Relaxed surfaces of NiMn2S4 (Fd-3m)

Miller indices refer to the conventional cell with roughly a = 9.6 Å. A slab's termination, or an adsorbate's site, needn't be the most stable one. Unless it was free, the lattice is the bulk crystal's, which may come from another functional.

A (100) slab (12 Mn, 6 Ni and 24 S atoms, net moment 36 μB), relaxed in r2SCAN with the first 14 atoms held:
42
Lattice="6.9361 0 0 0 6.9361 0 0 0 27.8098" pbc="T T F"
S 3.528 3.468 12.045
S 6.876 3.468 12.045
S 3.528 0 12.129
S 6.876 0 12.129
Mn 5.202 1.734 12.087
Mn 5.202 5.202 12.087
Ni 1.734 3.468 13.313
Mn 0 0 14.539
Mn 3.468 0 14.539
S 5.202 1.674 14.497
S 5.202 5.262 14.497
S 1.734 1.674 14.581
S 1.734 5.262 14.581
Ni 5.202 3.468 15.765
S 0.151 0 7.08
S 3.318 0 7.08
Mn 1.734 1.693 7.345
S 0.167 3.468 7.262
S 3.301 3.468 7.262
Mn 1.734 5.243 7.345
Ni 5.202 0 8.28
Mn 0.013 3.468 9.623
Mn 3.455 3.468 9.623
S 1.734 1.803 9.736
S 5.202 1.792 9.66
S 1.734 5.133 9.736
S 5.202 5.144 9.66
Ni 1.734 0 10.926
Mn 1.734 1.805 16.978
S 0.029 3.468 17.016
S 3.439 3.468 17.016
Mn 1.734 5.131 16.978
S 0.085 0 17.224
S 3.383 0 17.224
Ni 5.202 0 18.542
Ni 1.734 0 18.813
Mn 3.54 3.468 19.411
Mn 6.864 3.468 19.411
S 5.202 1.872 19.729
S 1.734 1.955 19.727
S 1.734 4.981 19.727
S 5.202 5.064 19.729

A (111) slab (16 Mn, 8 Ni and 32 S atoms, net moment 48 μB), relaxed in r2SCAN:
56
Lattice="6.9361 0 0 0 12.0136 0 0 0 25.6066" pbc="T T F"
Mn 5.202 2.891 7.424
Ni 1.734 5.105 8.194
S 3.51 4.001 8.488
S 6.894 4.001 8.488
S 1.734 7.176 8.498
S 5.202 0.938 8.612
S 0.059 9.985 8.621
S 3.409 9.985 8.621
S 1.734 0.969 8.711
S 5.202 7.042 8.673
Ni 5.202 10.871 9.619
Mn 0.038 8.025 9.893
Mn 3.43 8.025 9.893
Mn 1.734 10.956 9.922
Mn 0.028 1.991 9.991
Mn 3.44 1.991 9.991
Mn 5.202 5.061 9.957
S 1.734 8.997 11.248
S 5.202 3.03 11.272
S 3.498 6.082 11.33
S 6.907 6.082 11.33
S 5.202 8.979 11.314
S 1.734 2.95 11.392
S 0.073 11.997 11.391
S 3.395 11.997 11.391
Ni 1.734 5.009 12.118
Ni 5.202 11.021 12.174
Mn 1.734 0.996 12.847
Mn 5.202 7.013 12.76
Ni 1.734 9.002 13.432
Ni 5.202 3 13.489
S 5.202 5.059 14.215
S 3.542 8.026 14.215
S 6.863 8.026 14.215
S 0.029 1.927 14.277
S 3.439 1.927 14.277
S 1.734 4.979 14.335
S 1.734 11.044 14.293
S 5.202 11.026 14.358
Mn 1.734 2.949 15.649
Mn 3.496 6.018 15.615
Mn 6.908 6.018 15.615
Mn 5.202 9.067 15.685
Mn 3.506 11.998 15.714
Mn 6.898 11.998 15.714
Ni 1.734 9.151 15.988
S 1.734 0.967 16.934
S 5.202 7.04 16.896
S 1.734 7.071 16.995
S 3.527 10.038 16.985
S 6.877 10.038 16.985
S 5.202 0.834 17.108
S 0.042 4.008 17.119
S 3.426 4.008 17.119
Ni 5.202 2.904 17.412
Mn 1.734 5.118 18.183

A (311) slab (16 Mn, 8 Ni and 32 S atoms, net moment 48 μB), relaxed in r2SCAN with the first 22 atoms held:
56
Lattice="6.9361 0 0 -3.468 11.5022 0 0 0 26.1102" pbc="T T F"
Mn 0 3.137 10.875
Mn 3.468 3.137 10.875
Mn 1.734 8.888 10.875
Ni -1.734 6.797 11.245
S 5.202 4.633 11.627
S 1.734 4.669 11.551
S 0.06 10.438 11.653
S 3.408 10.438 11.653
Mn 5.202 0.523 12.354
S -0.06 2.109 13.055
S 3.528 2.109 13.055
S 1.734 7.914 13.081
S -1.734 7.878 13.157
Ni 1.734 5.751 13.463
Mn 5.202 3.66 13.833
Mn 0 9.411 13.833
Mn 3.468 9.411 13.833
Ni 1.734 1.568 14.202
S 1.734 10.943 14.508
S -0.06 5.21 14.61
S 3.528 5.21 14.61
S -1.734 10.907 14.585
S 3.451 1.276 6.948
S -1.737 7.086 6.989
S 1.725 6.97 7.307
Ni 5.316 5.081 7.805
Mn 2.024 2.621 8.011
Mn -0.067 8.356 8.025
Mn 3.515 8.369 8.02
Ni 4.762 0.499 8.374
S -1.747 9.908 8.478
S 0.157 4.102 8.603
S 1.694 9.866 8.624
S 3.51 4.321 8.709
Mn 1.74 5.796 9.384
S 1.723 1.605 10.135
S 5.18 1.583 10.208
S 0.066 7.306 10.181
S 3.4 7.338 10.188
Ni -1.738 10.923 10.465
Mn -1.714 6.764 15.335
S 1.799 2.709 16.079
S 5.197 2.655 16.078
S 3.576 8.348 16.051
S -0.094 8.386 16.068
Ni 5.086 0.426 16.546
Mn 3.504 4.231 16.734
Ni 1.74 7.553 16.828
Mn -1.769 10.014 16.803
Mn 0.077 4.154 16.852
S -1.695 5.624 17.435
S 1.807 5.575 17.634
S 3.229 0.025 17.726
S 3.384 11.244 17.705
Mn 1.399 1.417 17.97
S 0.18 3.023 18.863

A (311) slab (16 Mn, 8 Ni and 32 S atoms, net moment 48 μB), relaxed in r2SCAN with the first 23 atoms held:
56
Lattice="6.9361 0 0 -3.468 11.5022 0 0 0 25.409" pbc="T T F"
Ni -1.734 10.979 10.505
Mn 0 3.137 10.875
Mn 3.468 3.137 10.875
Mn 1.734 8.888 10.875
Ni -1.734 6.797 11.245
S 5.202 4.633 11.627
S 1.734 4.669 11.551
S 0.06 10.438 11.653
S 3.408 10.438 11.653
Mn 5.202 0.523 12.354
S -0.06 2.109 13.055
S 3.528 2.109 13.055
S 1.734 7.914 13.081
S -1.734 7.878 13.157
Ni 1.734 5.751 13.463
Mn 5.202 3.66 13.833
Mn 0 9.411 13.833
Mn 3.468 9.411 13.833
Ni 1.734 1.568 14.202
S 1.734 10.943 14.508
S -0.06 5.21 14.61
S 3.528 5.21 14.61
S -1.734 10.907 14.585
S -1.734 7.032 7.105
S 0.049 1.215 7.155
S 3.419 1.215 7.155
S 1.734 6.988 7.329
Ni 5.202 4.99 7.837
Mn 1.734 2.422 7.964
Mn -0.055 8.381 8.052
Mn 3.523 8.381 8.052
Ni 5.202 0.665 8.174
S -1.734 9.92 8.521
S 1.734 9.902 8.604
S 0.111 4.173 8.674
S 3.357 4.173 8.674
Mn 1.734 5.793 9.384
S 1.734 1.619 10.204
S 5.202 1.626 10.206
S 0.075 7.321 10.198
S 3.393 7.321 10.198
Mn -1.734 6.729 15.305
Ni 1.734 6.677 15.919
S -0.021 8.194 15.988
S 3.489 8.194 15.988
S 1.734 2.781 16.082
S 5.202 2.594 16.229
Ni 5.202 0.288 16.587
Mn 1.734 0.626 16.697
Mn -0.025 4.184 16.815
Mn 3.493 4.184 16.815
Mn -1.734 9.48 17.066
S 5.202 5.623 17.5
S 1.734 5.408 17.776
S -0.03 11.111 17.751
S 3.498 11.111 17.751

A (111) slab (8 Mn, 4 Ni and 16 S atoms, net moment 24 μB), relaxed in r2SCAN with the first 11 atoms held:
28
Lattice="6.9361 0 0 -3.468 6.0068 0 0 0 24.8986" pbc="T T F"
S 1.734 3.003 11.314
S 3.528 0.035 11.363
S 6.876 0.035 11.363
S 5.202 2.934 11.363
Ni -1.734 5.006 12.095
Mn 5.202 1.001 12.803
Ni 1.734 3.003 13.511
S -0.06 1.968 14.244
S 3.528 1.968 14.244
S 1.734 5.075 14.244
S -1.734 5.006 14.292
Mn 1.734 3.003 7.333
Ni -1.734 5.006 8.125
S 1.734 1.052 8.491
S 0.044 3.979 8.491
S 3.424 3.979 8.491
S 5.202 1.001 8.68
Mn -0.021 1.99 9.976
Mn 3.489 1.99 9.976
Mn 1.734 5.029 9.976
Mn -1.734 3.042 15.67
Mn -3.434 5.987 15.67
Mn -0.034 5.987 15.67
Ni 1.734 3.003 16.071
S 5.202 1.001 16.882
S 1.734 0.94 16.952
S -0.053 4.035 16.952
S 3.521 4.035 16.952

A (210) slab (20 Mn, 10 Ni and 40 S atoms, net moment 62 μB), relaxed in r2SCAN with the first 22 atoms held:
70
Lattice="9.8091 0 0 -4.9045 10.9669 0 0 0 25.3225" pbc="T T F"
Ni 3.678 6.032 10.997
Mn 0 4.387 11.546
S 7.399 4.443 11.527
S 0.042 9.851 11.489
Mn 2.452 9.87 11.546
S 2.41 4.33 11.565
S 4.862 9.889 11.602
Ni 6.131 2.742 12.094
Mn 0 1.097 12.642
S 2.41 1.153 12.623
Mn -2.452 6.58 12.642
S -0.042 6.561 12.586
S 7.399 1.04 12.661
S 4.947 6.599 12.699
Ni -1.226 10.419 13.191
S 0.042 3.271 13.682
Mn 2.452 3.29 13.739
S 2.495 8.83 13.72
Mn 4.905 8.774 13.739
S 4.862 3.309 13.796
S -2.495 8.717 13.758
Ni 1.226 7.128 14.287
S 2.71 6.831 7.011
S -2.712 6.531 7.116
Mn 4.972 6.962 7.45
S 7.174 3.354 8.056
S 4.823 9.082 8.133
S 2.622 3.294 8.183
S 0.133 8.826 8.296
Mn 2.508 8.776 8.299
Mn 4.897 3.378 8.48
Ni 2.371 5.461 8.813
Ni 8.339 1.819 9.003
S 2.584 0.061 9.23
Mn -2.419 5.461 9.165
S 4.923 5.563 9.338
S 2.328 10.948 9.263
S 0.102 5.531 9.424
Mn -0.036 10.867 9.403
Ni -3.636 9.407 9.863
Mn 2.477 2.162 10.297
S 4.882 2.076 10.406
S 0.055 2.266 10.445
S -2.388 7.608 10.415
Mn -0.003 7.687 10.417
S 2.403 7.713 10.483
Mn 7.296 0.101 14.754
S 4.943 0.029 14.86
S 2.444 5.43 14.855
Mn 4.88 5.452 14.875
S -2.48 5.571 14.888
S 4.788 10.819 15.002
Ni -1.179 3.863 15.419
S 2.504 1.992 15.861
Mn 4.86 2.155 15.945
S 7.245 2.211 15.874
Mn -2.334 7.753 15.92
Ni 3.593 9.115 15.893
S 5.071 7.546 16.004
S -0.02 7.664 16.115
Ni 1.234 0.348 16.706
Mn 2.301 4.109 16.838
S 4.655 4.28 16.974
Mn 0.017 9.844 16.993
S -0.023 3.688 17.349
S -2.316 9.651 17.267
S 2.337 9.66 17.54
Mn 7.422 1 17.857
S 5.087 1.016 18.049
S -0.059 1.679 18.038
